Relaxed crystal structures

K2BaSiO4 (I4/mcm), relaxed in r2SCAN:
{"group": "I4/mcm", "cell": {"a": 6.797, "c": 11.554}, "sites": [["Ba", "4a", 0, 0, 0.25], ["K", "8h", 0.1627, 0.6627, 0], ["Si", "4b", 0, 0.5, 0.25], ["O", "16l", 0.1358, 0.6358, 0.6623]]}

BaCa3Si2O8 (P21/m), relaxed in r2SCAN:
{"group": "P2_1/m", "cell": {"a": 11.802, "b": 7.029, "c": 5.096, "beta": 91.28}, "sites": [["Ca", "2a", 0, 0, 0], ["Ca", "2d", 0.5, 0, 0.5], ["Ba", "2e", 0.2766, 0.25, 0.9722], ["Ca", "2e", 0.7867, 0.25, 0.5131], ["Si", "2e", 0.0787, 0.25, 0.4299], ["Si", "2e", 0.5958, 0.25, 0.094], ["O", "2e", 0.0666, 0.25, 0.7465], ["O", "2e", 0.5917, 0.25, 0.774], ["O", "2e", 0.9528, 0.25, 0.2779], ["O", "2e", 0.4678, 0.25, 0.2206], ["O", "4f", 0.1453, 0.0597, 0.322], ["O", "4f", 0.659, 0.0664, 0.2314]]}

K2BaSiO4 (Pmn21), relaxed in r2SCAN:
{"group": "Pmn2_1", "cell": {"a": 7.701, "b": 5.868, "c": 6.013}, "sites": [["Si", "2a", 0, 0.7373, 0.932], ["Ba", "2a", 0, 0.1446, 0.5329], ["K", "4b", 0.2485, 0.3253, -0.0066], ["O", "2a", 0, 0.638, 0.1852], ["O", "2a", 0, 0.5159, 0.7561], ["O", "4b", 0.173, 0.8912, 0.8717]]}

K2BaSiO4 (Pmn21), relaxed in r2SCAN:
{"group": "Pmn2_1", "cell": {"a": 5.731, "b": 5.887, "c": 8.08}, "sites": [["K", "2a", 0, 0.1878, 0], ["K", "2a", 0, 0.7197, 0.2487], ["Ba", "2a", 0, 0.7023, 0.7572], ["Si", "2a", 0, 0.2905, 0.498], ["O", "2a", 0, 0.1237, 0.6606], ["O", "2a", 0, 0.1571, 0.3214], ["O", "4b", 0.2288, 0.4605, 0.5067]]}

BaCu2SiO4 (I4/mcm), relaxed in r2SCAN:
{"group": "I4/mcm", "cell": {"a": 6.862, "c": 11.004}, "sites": [["Ba", "4a", 0, 0, 0.25], ["Cu", "8h", 0.3657, 0.8657, 0], ["Si", "4b", 0, 0.5, 0.25], ["O", "16l", 0.1382, 0.6382, 0.6649]]}

Rb2Ba4Si2O9 (I4/m), relaxed in r2SCAN:
{"group": "I4/m", "cell": {"a": 7.55, "c": 10.67}, "sites": [["Rb", "4e", 0, 0, 0.2575], ["Ba", "8h", 0.168, 0.6998, 0], ["Si", "4d", 0, 0.5, 0.25], ["O", "2a", 0, 0, 0], ["O", "16i", 0.1014, 0.6395, 0.6553]]}

K2Ba4Si2O9 (I4/m), relaxed in r2SCAN:
{"group": "I4/m", "cell": {"a": 7.496, "c": 10.625}, "sites": [["K", "4e", 0, 0, 0.2531], ["Ba", "8h", 0.1733, 0.7008, 0], ["Si", "4d", 0, 0.5, 0.25], ["O", "2a", 0, 0, 0], ["O", "16i", 0.0908, 0.6494, 0.6562]]}

Cs2Ba4Si2O8(O2) (I4/m), relaxed in r2SCAN:
{"group": "I4/m", "cell": {"a": 7.805, "c": 10.604}, "sites": [["Cs", "4e", 0, 0, 0.3066], ["Ba", "8h", 0.1528, 0.7023, 0], ["Si", "4d", 0, 0.5, 0.25], ["O", "4e", 0, 0, 0.0687], ["O", "16i", 0.1058, 0.6282, 0.6537]]}

Rb2Ba4Si2O9 (C2/m), relaxed in r2SCAN:
{"group": "I2/m", "cell": {"a": 7.062, "b": 11.564, "c": 7.229, "beta": 93.09}, "sites": [["Ba", "4g", 0, 0.2327, 0], ["Si", "4h", 0.5, 0.2531, 0], ["Ba", "4i", 0.695, 0, 0.1666], ["Rb", "4i", 0.1894, 0, 0.333], ["O", "2a", 0, 0, 0], ["O", "8j", 0.3924, 0.1655, 0.1412], ["O", "8j", 0.6534, 0.3362, 0.1159]]}
